Relaxed structures: F-43m ZnS(100) on Fm-3m KF(100)

2 cells of ZnS(100) on 2 of KF(100), with [001] along [001]; the film is strained by −1.8% and −1.8% in the plane and +2.2% along its normal. The learned potential PET-MAD placed the film on the substrate, for up to three pairs of terminations. DFT then relaxed up to 6 Å on each side of the interface, with the rest of the substrate held and the rest of the film rigid, and the same atoms of each slab alone.

The interface (14 F, 14 K, 14 S and 14 Zn atoms), relaxed in r2SCAN+rVV10:
56
Lattice="3.7311 3.7311 0 -3.7311 3.7311 0 0 0 50.4" pbc="T T F"
K 0 0 7.429
K 0 3.731 7.429
F -1.866 5.595 7.452
F 1.865 5.595 7.452
F 0.004 0.005 10.063
K -1.856 1.873 10.076
F 0.004 3.736 10.063
K -1.856 5.604 10.076
K 0 0 12.719
F -1.866 1.866 12.719
F 1.866 1.866 12.719
K 0 3.731 12.719
F 0 0 15.358
K -1.866 1.866 15.358
K 1.866 1.866 15.358
F 0 3.731 15.358
K 0 0 17.996
F -1.866 1.866 17.996
F 1.866 1.866 17.996
K 0 3.731 17.996
K -1.859 5.593 20.574
K -1.858 1.862 20.672
F -3.724 3.727 20.669
F 0.007 3.727 20.669
F -1.854 5.589 23.043
K -3.719 3.721 23.353
K 0.012 3.724 23.355
F -1.852 1.857 23.567
Zn -1.85 1.855 25.616
S 0.227 1.854 26.218
S -0.194 5.585 26.219
Zn -3.714 3.72 27.627
Zn 0.017 3.72 27.627
S -1.849 3.709 29.004
S 1.883 3.73 29.004
Zn -1.848 1.854 30.378
Zn -1.848 5.585 30.363
S 0.017 1.854 31.743
S 0.018 5.585 31.743
Zn -3.714 3.72 33.114
Zn 0.018 3.72 33.114
S -1.848 3.72 34.486
S 1.883 3.72 34.486
Zn -1.848 1.854 35.857
Zn -1.848 5.585 35.857
S 0.017 1.854 37.229
S 0.018 5.585 37.229
Zn -3.711 3.72 38.601
Zn 0.019 3.72 38.58
S -1.83 3.719 39.967
S 1.867 3.72 39.967
Zn -1.847 1.853 41.346
Zn -1.848 5.585 41.345
S 0.018 1.62 42.763
S 0.017 5.82 42.763
Zn 0.015 3.721 42.981

The strained slab of F-43m ZnS(100) alone (14 S and 14 Zn atoms), relaxed in r2SCAN+rVV10:
28
Lattice="3.7311 3.7311 0 -3.7311 3.7311 0 0 0 30.24" pbc="T T F"
Zn -1.848 1.851 6.622
S 0.254 1.852 6.84
S -0.216 5.584 6.845
Zn -3.712 3.72 8.259
Zn 0.021 3.718 8.258
S -1.845 3.703 9.64
S 1.885 3.734 9.642
Zn -1.843 1.853 11.021
Zn -1.843 5.583 11
S 0.022 1.851 12.379
S 0.022 5.583 12.379
Zn -3.709 3.717 13.751
Zn 0.022 3.717 13.751
S -1.844 3.717 15.123
S 1.887 3.717 15.123
Zn -1.844 1.851 16.494
Zn -1.844 5.583 16.494
S 0.022 1.851 17.866
S 0.022 5.583 17.866
Zn -3.707 3.717 19.237
Zn 0.024 3.717 19.216
S -1.825 3.717 20.604
S 1.872 3.717 20.603
Zn -1.843 1.85 21.983
Zn -1.843 5.583 21.982
S 0.023 1.617 23.399
S 0.021 5.818 23.4
Zn 0.019 3.718 23.618

The interface (14 F, 14 K, 14 S and 14 Zn atoms), relaxed in r2SCAN+rVV10:
56
Lattice="3.7311 3.7311 0 -3.7311 3.7311 0 0 0 51.84" pbc="T T F"
K 0 0 6.803
K 0 3.731 6.803
F -1.866 5.595 6.825
F 1.865 5.595 6.825
F 0.004 0.005 9.437
K -1.856 1.873 9.449
F 0.004 3.736 9.437
K -1.856 5.604 9.449
K 0 0 12.093
F -1.866 1.866 12.093
F 1.866 1.866 12.093
K 0 3.731 12.093
F 0 0 14.731
K -1.866 1.866 14.731
K 1.866 1.866 14.731
F 0 3.731 14.731
K 0 0 17.37
F -1.866 1.866 17.37
F 1.866 1.866 17.37
K 0 3.731 17.37
K -1.852 1.876 20.013
F -3.721 3.739 20.016
F 0.018 3.738 20.02
K -1.851 5.601 20.012
F -1.841 1.895 22.634
K -3.711 3.743 22.643
F -1.841 5.59 22.634
K 0.029 3.742 22.651
S 1.923 3.743 25.445
Zn 1.943 2.314 27.075
Zn 1.944 5.173 27.075
S 0.077 1.877 28.38
S 0.077 5.61 28.38
Zn -3.632 3.743 29.765
Zn 0.053 3.743 29.763
S -1.789 3.741 31.142
S 1.941 3.741 31.122
Zn -1.79 1.876 32.503
Zn -1.79 5.607 32.503
S 0.076 1.876 33.875
S 0.076 5.607 33.875
Zn -3.655 3.741 35.247
Zn 0.076 3.741 35.247
S -1.79 3.741 36.618
S 1.941 3.741 36.618
Zn -1.79 1.876 37.99
Zn -1.79 5.607 37.99
S 0.076 5.607 39.348
S 0.074 1.876 39.368
Zn -3.655 3.719 40.728
Zn 0.075 3.764 40.726
S -1.789 3.743 42.109
S 1.94 3.742 42.108
Zn -1.355 1.876 43.407
Zn 1.5 1.878 43.402
S 0.077 1.875 45.03

The strained slab of F-43m ZnS(100) alone (14 S and 14 Zn atoms), relaxed in r2SCAN+rVV10:
28
Lattice="3.7311 3.7311 0 -3.7311 3.7311 0 0 0 33.6" pbc="T T F"
S 1.943 3.738 6.997
Zn 1.945 2.316 8.632
Zn 1.946 5.16 8.631
S 0.08 1.872 9.94
S 0.08 5.604 9.94
Zn -3.625 3.738 11.321
Zn 0.057 3.738 11.32
S -1.784 3.737 12.699
S 1.947 3.737 12.677
Zn -1.781 1.872 14.056
Zn -1.781 5.603 14.056
S 0.084 1.872 15.428
S 0.084 5.603 15.428
Zn -3.647 3.737 16.8
Zn 0.084 3.737 16.8
S -1.781 3.737 18.171
S 1.95 3.737 18.171
Zn -1.781 1.872 19.543
Zn -1.781 5.603 19.543
S 0.083 1.872 20.921
S 0.084 5.603 20.901
Zn -3.647 3.714 22.281
Zn 0.084 3.76 22.279
S -1.781 3.738 23.662
S 1.949 3.738 23.661
Zn -1.346 1.872 24.96
Zn 1.508 1.874 24.955
S 0.085 1.871 26.583
